Relaxed structures: Zr(0001) on LiYF4(112) (scheelite structure)

The metal film is strained to fit the substrate, and the learned potential PET-MAD placed it. DFT then relaxed the substrate's upper half and the film's two nearest planes, with the rest of the film rigid.

The strained film alone (64 Zr atoms), relaxed in r2SCAN+rVV10:
64
Lattice="0 6.4623 0 -21.7839 0 0 0 0 29.3423" pbc="T T F"
Zr -10.474 3.928 15.922
Zr -18.639 5.572 15.948
Zr -7.759 2.391 16.016
Zr -4.991 3.947 16.033
Zr -21.295 3.989 16.029
Zr -15.905 4.004 16.021
Zr -13.152 5.548 16.047
Zr -7.719 5.511 16.045
Zr -2.285 5.579 16.038
Zr -21.331 0.732 16.062
Zr -15.904 0.691 16.072
Zr -4.986 0.747 16.092
Zr -10.399 0.752 16.111
Zr -18.581 2.35 16.137
Zr -13.158 2.376 16.063
Zr -2.264 2.367 16.078
Zr -17.79 0.702 18.521
Zr -12.37 0.739 18.506
Zr -6.96 0.744 18.469
Zr -1.462 0.721 18.509
Zr -20.538 2.365 18.508
Zr -15.106 2.383 18.479
Zr -9.631 2.423 18.512
Zr -4.164 2.377 18.528
Zr -17.783 4.044 18.497
Zr -12.321 3.995 18.525
Zr -6.845 3.952 18.544
Zr -1.423 3.982 18.51
Zr -9.619 5.537 18.501
Zr -4.18 5.548 18.505
Zr -20.492 5.59 18.514
Zr -15.021 5.579 18.537
Zr -21.207 0.736 21.199
Zr -15.761 0.736 21.199
Zr -10.315 0.736 21.199
Zr -4.869 0.736 21.199
Zr -18.484 2.351 21.199
Zr -13.038 2.351 21.199
Zr -7.592 2.351 21.199
Zr -2.146 2.351 21.199
Zr -21.207 3.967 21.199
Zr -15.761 3.967 21.199
Zr -10.315 3.967 21.199
Zr -4.869 3.967 21.199
Zr -18.484 5.582 21.199
Zr -13.038 5.582 21.199
Zr -7.592 5.582 21.199
Zr -2.146 5.582 21.199
Zr -17.576 0.736 23.768
Zr -12.13 0.736 23.768
Zr -6.684 0.736 23.768
Zr -1.238 0.736 23.768
Zr -20.299 2.351 23.768
Zr -14.853 2.351 23.768
Zr -9.407 2.351 23.768
Zr -3.961 2.351 23.768
Zr -17.576 3.967 23.768
Zr -12.13 3.967 23.768
Zr -6.684 3.967 23.768
Zr -1.238 3.967 23.768
Zr -20.299 5.582 23.768
Zr -14.853 5.582 23.768
Zr -9.407 5.582 23.768
Zr -3.961 5.582 23.768

The substrate's slab alone (72 F, 18 Li and 18 Y atoms), relaxed in r2SCAN+rVV10:
108
Lattice="0 6.4623 0 -21.7839 0 0 0 0 29.3423" pbc="T T F"
F -15.721 0.809 5.5
F -8.459 0.809 5.5
F -1.198 0.809 5.5
F -18.244 5.167 5.834
F -10.982 5.167 5.834
F -3.721 5.167 5.834
F -20.157 1.029 5.938
F -12.896 1.029 5.938
F -5.635 1.029 5.938
F -21.628 4.51 6.214
F -14.367 4.51 6.214
F -7.106 4.51 6.214
Li -19.885 5.692 6.499
Li -12.624 5.692 6.499
Li -5.363 5.692 6.499
Y -21.757 2.245 6.705
Y -14.495 2.245 6.705
Y -7.234 2.245 6.705
Li -18.256 2.269 6.659
Li -10.995 2.269 6.659
Li -3.734 2.269 6.659
F -16.556 3.228 6.669
F -9.295 3.228 6.669
F -2.033 3.228 6.669
Y -16.354 5.529 6.69
Y -9.093 5.529 6.69
Y -1.832 5.529 6.69
F -19.759 2.961 7.533
F -12.498 2.961 7.533
F -5.236 2.961 7.533
F -17.621 0.779 7.56
F -10.359 0.779 7.56
F -3.098 0.779 7.56
F -14.873 0.409 7.891
F -7.612 0.409 7.891
F -0.351 0.409 7.891
F -19.549 5.452 8.483
F -12.287 5.452 8.483
F -5.026 5.452 8.483
F -14.752 3.07 8.804
F -7.491 3.07 8.804
F -0.229 3.07 8.804
F -16.752 5.169 8.842
F -9.491 5.169 8.842
F -2.23 5.169 8.842
F -17.945 2.619 9.544
F -10.683 2.619 9.544
F -3.422 2.619 9.544
Y -18.153 0.343 9.683
Li -14.523 0.343 9.683
Y -10.892 0.343 9.683
Li -7.261 0.343 9.683
Y -3.631 0.343 9.683
Li 0 0.343 9.683
Y -19.969 3.574 9.684
Li -16.338 3.574 9.684
Y -12.707 3.574 9.684
Li -9.077 3.574 9.684
Y -5.446 3.574 9.684
Li -1.815 3.574 9.684
F -20.177 1.298 9.822
F -12.916 1.298 9.822
F -5.655 1.298 9.822
F -21.373 5.208 10.524
F -14.112 5.208 10.524
F -6.851 5.208 10.524
F -16.11 0.845 10.564
F -8.849 0.845 10.564
F -1.588 0.845 10.564
F -18.576 4.926 10.885
F -11.314 4.926 10.885
F -4.053 4.926 10.885
F -15.993 3.505 11.475
F -8.731 3.505 11.475
F -1.47 3.505 11.475
F -18.367 0.954 11.833
F -11.105 0.954 11.833
F -3.844 0.954 11.833
F -20.505 3.136 11.805
F -13.244 3.136 11.805
F -5.983 3.136 11.805
F -21.57 0.686 12.698
F -14.309 0.686 12.698
F -7.048 0.686 12.698
Li -19.869 1.647 12.708
Li -12.607 1.647 12.708
Li -5.346 1.647 12.708
Y -16.37 1.669 12.662
Y -9.108 1.669 12.662
Y -1.847 1.669 12.662
Y -21.773 4.847 12.675
Y -14.512 4.847 12.675
Y -7.251 4.847 12.675
Li -18.244 4.684 12.865
Li -10.983 4.684 12.865
Li -3.722 4.684 12.865
F -16.499 5.865 13.152
F -9.238 5.865 13.152
F -1.977 5.865 13.152
F -17.972 2.882 13.43
F -10.711 2.882 13.43
F -3.449 2.882 13.43
F -19.886 5.206 13.534
F -12.625 5.206 13.534
F -5.363 5.206 13.534
F -15.146 3.106 13.866
F -7.884 3.106 13.866
F -0.623 3.106 13.866

The strained film alone (64 Zr atoms), relaxed in r2SCAN+rVV10:
64
Lattice="0 6.4623 0 -21.7839 0 0 0 0 29.3423" pbc="T T F"
Zr -16.6 1.475 16.109
Zr -11.154 1.475 16.109
Zr -5.708 1.475 16.109
Zr -0.262 1.475 16.109
Zr -19.323 3.091 16.109
Zr -13.877 3.091 16.109
Zr -8.431 3.091 16.109
Zr -2.985 3.091 16.109
Zr -16.6 4.706 16.109
Zr -11.154 4.706 16.109
Zr -5.708 4.706 16.109
Zr -0.262 4.707 16.109
Zr -19.323 6.322 16.109
Zr -13.877 6.322 16.109
Zr -8.431 6.322 16.109
Zr -2.985 6.322 16.109
Zr -18.478 1.478 18.564
Zr -13.032 1.478 18.564
Zr -7.586 1.478 18.564
Zr -2.14 1.478 18.564
Zr -21.201 3.094 18.564
Zr -15.755 3.094 18.564
Zr -10.309 3.094 18.564
Zr -4.863 3.094 18.564
Zr -18.478 4.709 18.564
Zr -13.032 4.709 18.564
Zr -7.586 4.709 18.564
Zr -2.14 4.709 18.564
Zr -21.201 6.325 18.564
Zr -15.755 6.325 18.564
Zr -10.309 6.325 18.564
Zr -4.863 6.325 18.564
Zr -16.534 1.484 21.254
Zr -11.088 1.484 21.254
Zr -5.642 1.484 21.254
Zr -0.196 1.484 21.254
Zr -19.257 3.1 21.254
Zr -13.811 3.1 21.254
Zr -8.365 3.1 21.254
Zr -2.919 3.1 21.254
Zr -16.534 4.715 21.254
Zr -11.088 4.715 21.254
Zr -5.642 4.715 21.254
Zr -0.196 4.715 21.254
Zr -19.257 6.331 21.254
Zr -13.811 6.331 21.254
Zr -8.365 6.331 21.254
Zr -2.919 6.331 21.254
Zr -18.349 1.484 23.823
Zr -12.903 1.484 23.823
Zr -7.457 1.484 23.823
Zr -2.011 1.484 23.823
Zr -21.072 3.1 23.823
Zr -15.626 3.1 23.823
Zr -10.18 3.1 23.823
Zr -4.734 3.1 23.823
Zr -18.349 4.715 23.823
Zr -12.903 4.715 23.823
Zr -7.457 4.715 23.823
Zr -2.011 4.715 23.823
Zr -21.072 6.331 23.823
Zr -15.626 6.331 23.823
Zr -10.18 6.331 23.823
Zr -4.734 6.331 23.823
